Relaxed surfaces of Al2CuPt (Fm-3m)

Miller indices refer to the conventional cell with roughly a = 6.0 Å. A slab's termination, or an adsorbate's site, needn't be the most stable one. Unless it was free, the lattice is the bulk crystal's, which may come from another functional.

A (110) slab (8 Al, 4 Cu and 4 Pt atoms), relaxed in RPBE:
16
Lattice="4.3284 0 0 0 6.1213 0 0 0 20.7126" pbc="T T F"
Cu 0 3.061 6.841
Al 2.164 1.568 7.042
Al 2.164 4.553 7.042
Pt 0 0 7.224
Al 0 1.608 9.173
Al 0 4.514 9.173
Cu 2.164 0 9.254
Pt 2.164 3.061 9.485
Pt 0 0 11.228
Al 2.164 1.453 11.539
Cu 0 3.061 11.458
Al 2.164 4.668 11.539
Pt 2.164 3.061 13.489
Al 0 1.492 13.67
Al 0 4.629 13.67
Cu 2.164 0 13.871

A (110) slab with H added as an adsorbate (16 Al, 8 Cu, 1 H and 8 Pt atoms), relaxed in RPBE with the first 16 atoms held:
33
Lattice="4.3284 6.1213 0 -4.3284 6.1213 0 0 0 20.7126" pbc="T T F"
Cu 0 3.061 5.591
Cu 0 9.182 5.591
Al -2.164 4.553 5.792
Al 2.164 4.553 5.792
Al -2.164 7.69 5.792
Al 2.164 7.69 5.792
Pt 0 0 5.974
Pt 0 6.121 5.974
Al 0 1.608 7.923
Al 0 4.514 7.923
Al 0 7.729 7.923
Al 0 10.635 7.923
Cu -2.164 6.121 8.004
Cu 2.164 6.121 8.004
Pt -2.164 3.061 8.235
Pt 2.164 3.061 8.235
Pt 4.314 6.121 9.98
Pt -0.001 6.121 10.084
Cu 0.001 3.018 10.165
Al 2.166 4.659 10.233
Al 2.166 7.583 10.233
Cu 0.001 9.225 10.165
Al -2.165 4.67 10.308
Al -2.165 7.572 10.308
Pt 2.19 3.136 12.235
Pt 2.19 9.107 12.235
Al -0.007 4.557 12.34
Al -0.007 7.685 12.34
Al 0.066 1.493 12.418
Cu 2.244 6.121 12.406
Al 0.066 10.75 12.418
Cu -2.151 6.121 12.78
H -0.556 6.121 13.405

A (110) slab with H added as an adsorbate (16 Al, 8 Cu, 1 H and 8 Pt atoms), relaxed in RPBE with the first 16 atoms held:
33
Lattice="4.3284 6.1213 0 -4.3284 6.1213 0 0 0 20.7126" pbc="T T F"
Cu 0 3.061 5.591
Cu 0 9.182 5.591
Al -2.164 4.553 5.792
Al 2.164 4.553 5.792
Al -2.164 7.69 5.792
Al 2.164 7.69 5.792
Pt 0 0 5.974
Pt 0 6.121 5.974
Al 0 1.608 7.923
Al 0 4.514 7.923
Al 0 7.729 7.923
Al 0 10.635 7.923
Cu -2.164 6.121 8.004
Cu 2.164 6.121 8.004
Pt -2.164 3.061 8.235
Pt 2.164 3.061 8.235
Pt 0 0.002 9.975
Pt 0 6.119 9.975
Cu -0.042 3.061 10.238
Cu 0.051 9.182 10.249
Al -2.165 4.679 10.29
Al 2.167 4.666 10.266
Al -2.162 7.577 10.266
Al 2.163 7.563 10.29
Pt 2.158 3.061 12.215
Al 0.006 1.47 12.393
Al 0.006 4.651 12.393
Al -0.014 7.593 12.402
Pt 2.157 9.182 12.36
Al -0.014 10.771 12.402
Cu 2.16 6.091 12.595
Cu -2.169 6.151 12.595
H -2.086 3.061 13.972

A (110) slab with H added as an adsorbate (16 Al, 8 Cu, 1 H and 8 Pt atoms), relaxed in RPBE with the first 16 atoms held:
33
Lattice="4.3284 6.1213 0 -4.3284 6.1213 0 0 0 20.7126" pbc="T T F"
Cu 0 3.061 5.591
Cu 0 9.182 5.591
Al -2.164 4.553 5.792
Al 2.164 4.553 5.792
Al -2.164 7.69 5.792
Al 2.164 7.69 5.792
Pt 0 0 5.974
Pt 0 6.121 5.974
Al 0 1.608 7.923
Al 0 4.514 7.923
Al 0 7.729 7.923
Al 0 10.635 7.923
Cu -2.164 6.121 8.004
Cu 2.164 6.121 8.004
Pt -2.164 3.061 8.235
Pt 2.164 3.061 8.235
Pt 0 0 9.973
Pt 0 6.121 10.06
Cu 0 3.019 10.162
Cu 0 9.224 10.162
Al -2.168 4.67 10.274
Al 2.168 4.67 10.274
Al -2.168 7.573 10.274
Al 2.168 7.573 10.274
Pt -2.164 3.061 12.235
Pt 2.164 3.061 12.235
Al 0 4.558 12.322
Al 0 7.684 12.322
Al 0 1.51 12.415
Al 0 10.733 12.415
Cu -2.226 6.121 12.565
Cu 2.226 6.121 12.565
H 0 6.121 13.359

A (110) slab with CO added as an adsorbate (16 Al, 1 C, 8 Cu, 1 O and 8 Pt atoms), relaxed in RPBE with the first 16 atoms held:
34
Lattice="4.3284 6.1213 0 -4.3284 6.1213 0 0 0 20.7126" pbc="T T F"
Cu 0 3.061 5.591
Cu 0 9.182 5.591
Al -2.164 4.553 5.792
Al 2.164 4.553 5.792
Al -2.164 7.69 5.792
Al 2.164 7.69 5.792
Pt 0 0 5.974
Pt 0 6.121 5.974
Al 0 1.608 7.923
Al 0 4.514 7.923
Al 0 7.729 7.923
Al 0 10.635 7.923
Cu -2.164 6.121 8.004
Cu 2.164 6.121 8.004
Pt -2.164 3.061 8.235
Pt 2.164 3.061 8.235
Pt 0.004 6.121 9.967
Pt 4.325 6.121 9.968
Cu 0 3.06 10.201
Cu -0.001 9.181 10.201
Al -2.164 4.686 10.317
Al 2.164 4.672 10.282
Al -2.164 7.556 10.319
Al 2.164 7.57 10.281
Pt 2.163 3.078 12.226
Pt 2.164 9.163 12.224
Al 0.024 1.48 12.396
Al -0.028 4.645 12.394
Al -0.025 7.601 12.397
Al 0.027 10.765 12.393
Cu 2.164 6.12 12.586
Cu -2.164 6.136 13.188
C -2.181 6.092 15.085
O -2.198 6.053 16.234

A (110) slab with CO added as an adsorbate (16 Al, 1 C, 8 Cu, 1 O and 8 Pt atoms), relaxed in RPBE with the first 16 atoms held:
34
Lattice="4.3284 6.1213 0 -4.3284 6.1213 0 0 0 20.7126" pbc="T T F"
Cu 0 3.061 5.591
Cu 0 9.182 5.591
Al -2.164 4.553 5.792
Al 2.164 4.553 5.792
Al -2.164 7.69 5.792
Al 2.164 7.69 5.792
Pt 0 0 5.974
Pt 0 6.121 5.974
Al 0 1.608 7.923
Al 0 4.514 7.923
Al 0 7.729 7.923
Al 0 10.635 7.923
Cu -2.164 6.121 8.004
Cu 2.164 6.121 8.004
Pt -2.164 3.061 8.235
Pt 2.164 3.061 8.235
Pt 0 0 9.973
Pt 0 6.121 9.973
Cu 0.005 3.06 10.236
Cu -0.005 9.182 10.236
Al 2.164 4.612 10.336
Al -2.164 4.687 10.253
Al -2.164 7.631 10.336
Al 2.164 7.555 10.253
Pt -2.164 3.06 12.182
Al -0.044 1.444 12.368
Al -0.045 4.676 12.368
Al 0.044 7.565 12.368
Al 0.045 10.797 12.368
Pt 2.164 3.062 12.624
Cu -2.164 6.134 12.588
Cu 2.164 6.108 12.59
C -2.164 9.176 14.553
O -2.164 9.172 15.709

A (110) slab (16 Al, 8 Cu and 8 Pt atoms), relaxed in RPBE with the first 16 atoms held:
32
Lattice="4.3284 6.1213 0 -4.3284 6.1213 0 0 0 20.7126" pbc="T T F"
Cu 0 3.061 5.591
Cu 0 9.182 5.591
Al -2.164 4.553 5.792
Al 2.164 4.553 5.792
Al -2.164 7.69 5.792
Al 2.164 7.69 5.792
Pt 0 0 5.974
Pt 0 6.121 5.974
Al 0 1.608 7.923
Al 0 4.514 7.923
Al 0 7.729 7.923
Al 0 10.635 7.923
Cu -2.164 6.121 8.004
Cu 2.164 6.121 8.004
Pt -2.164 3.061 8.235
Pt 2.164 3.061 8.235
Pt 0 0 9.975
Pt 0 6.121 9.975
Cu 0 3.061 10.206
Cu 0 9.182 10.206
Al -2.164 4.673 10.286
Al 2.164 4.673 10.286
Al -2.164 7.57 10.286
Al 2.164 7.569 10.286
Pt -2.164 3.06 12.229
Pt 2.164 3.061 12.229
Al 0 1.49 12.412
Al 0 4.631 12.412
Al 0 7.611 12.412
Al 0 10.753 12.412
Cu -2.164 6.121 12.608
Cu 2.164 6.121 12.608
